Relaxed structures: P-3m1 SrMg2Bi2(0001) on Fm-3m Xe(111)

3 cells of SrMg2Bi2(0001) on 4 of Xe(111), with [01-10] along [10-1]; the film is strained by +4.2% and +4.2% in the plane and −2.6% along its normal. The learned potential PET-MAD placed the film on the substrate, for up to three pairs of terminations. DFT then relaxed up to 6 Å on each side of the interface, with the rest of the substrate held and the rest of the film rigid, and the same atoms of each slab alone.

The interface (18 Bi, 18 Mg, 9 Sr and 24 Xe atoms), relaxed in r2SCAN+rVV10:
69
Lattice="8.6563 0 0 -4.3282 7.4966 0 0 0 56" pbc="T T F"
Xe 2.156 1.24 6.816
Xe 6.484 1.24 6.816
Xe -0.009 4.989 6.816
Xe 4.32 4.989 6.816
Xe -0.012 2.498 10.429
Xe 4.316 2.498 10.429
Xe -2.176 6.246 10.429
Xe 2.152 6.246 10.429
Xe 0 0 14.039
Xe 4.328 0 14.039
Xe -2.164 3.748 14.039
Xe 2.164 3.748 14.039
Xe 2.164 1.249 17.573
Xe 6.492 1.249 17.573
Xe 0 4.998 17.573
Xe 4.328 4.998 17.573
Xe 4.419 2.442 21.146
Xe 2.239 6.2 21.128
Xe 0.069 2.455 21.183
Xe -2.103 6.179 21.175
Xe 2.366 3.691 24.66
Xe 0.1 7.387 24.686
Xe -4.22 7.46 24.75
Xe -1.995 3.656 24.96
Mg 2.55 0.974 28.601
Mg -1.779 3.474 28.555
Mg 2.551 5.972 28.6
Bi 5.442 0.981 29.069
Bi 1.106 3.477 29.068
Bi -3.216 5.975 29.073
Sr -0.335 0.981 31.172
Sr 4.002 3.476 31.171
Sr -0.335 5.97 31.172
Bi 2.554 0.978 33.112
Bi -1.774 3.477 33.112
Bi 2.554 5.976 33.112
Mg 5.441 0.978 34.009
Mg 1.113 3.477 34.009
Mg -3.215 5.976 34.009
Mg 2.554 0.975 36.037
Mg -1.774 3.474 36.037
Mg 2.554 5.973 36.037
Bi 5.439 0.977 36.936
Bi 1.111 3.476 36.936
Bi -3.217 5.974 36.936
Sr -0.331 0.977 38.892
Sr 3.997 3.476 38.892
Sr -0.331 5.975 38.892
Bi 2.554 0.978 40.845
Bi -1.774 3.477 40.845
Bi 2.554 5.976 40.845
Mg 5.441 0.978 41.742
Mg 1.113 3.477 41.742
Mg -3.215 5.976 41.742
Mg 2.554 0.975 43.77
Mg -1.774 3.474 43.77
Mg 2.554 5.973 43.77
Bi 5.439 0.977 44.669
Bi 1.111 3.476 44.669
Bi -3.217 5.974 44.669
Sr -0.328 0.979 46.644
Sr 4 3.477 46.644
Sr -0.328 5.976 46.644
Bi 2.55 0.976 48.707
Bi -1.778 3.475 48.707
Bi 2.55 5.974 48.707
Mg 5.435 0.976 49.168
Mg 1.107 3.475 49.168
Mg -3.221 5.974 49.168

The strained slab of P-3m1 SrMg2Bi2(0001) alone (18 Bi, 18 Mg and 9 Sr atoms), relaxed in r2SCAN+rVV10:
45
Lattice="8.6563 0 0 -4.3282 7.4966 0 0 0 33.6" pbc="T T F"
Mg 2.554 0.971 6.492
Mg -1.774 3.47 6.492
Mg 2.554 5.969 6.491
Bi 5.442 0.976 6.975
Bi 1.114 3.474 6.975
Bi -3.214 5.973 6.975
Sr -0.33 0.973 9.077
Sr 3.999 3.473 9.077
Sr -0.329 5.971 9.077
Bi 2.555 0.976 11.017
Bi -1.773 3.475 11.017
Bi 2.555 5.974 11.017
Mg 5.443 0.976 11.914
Mg 1.114 3.475 11.914
Mg -3.214 5.974 11.914
Mg 2.555 0.973 13.943
Mg -1.773 3.472 13.943
Mg 2.556 5.971 13.943
Bi 5.441 0.975 14.842
Bi 1.113 3.474 14.842
Bi -3.215 5.973 14.842
Sr -0.329 0.975 16.798
Sr 3.999 3.474 16.798
Sr -0.329 5.973 16.798
Bi 2.555 0.976 18.75
Bi -1.773 3.475 18.75
Bi 2.555 5.974 18.75
Mg 5.443 0.976 19.647
Mg 1.114 3.475 19.647
Mg -3.214 5.974 19.647
Mg 2.555 0.973 21.676
Mg -1.773 3.472 21.676
Mg 2.556 5.971 21.676
Bi 5.441 0.975 22.575
Bi 1.113 3.474 22.575
Bi -3.215 5.973 22.575
Sr -0.326 0.977 24.549
Sr 4.002 3.476 24.549
Sr -0.326 5.974 24.549
Bi 2.552 0.974 26.612
Bi -1.776 3.473 26.612
Bi 2.552 5.972 26.612
Mg 5.437 0.975 27.074
Mg 1.108 3.474 27.074
Mg -3.22 5.972 27.074
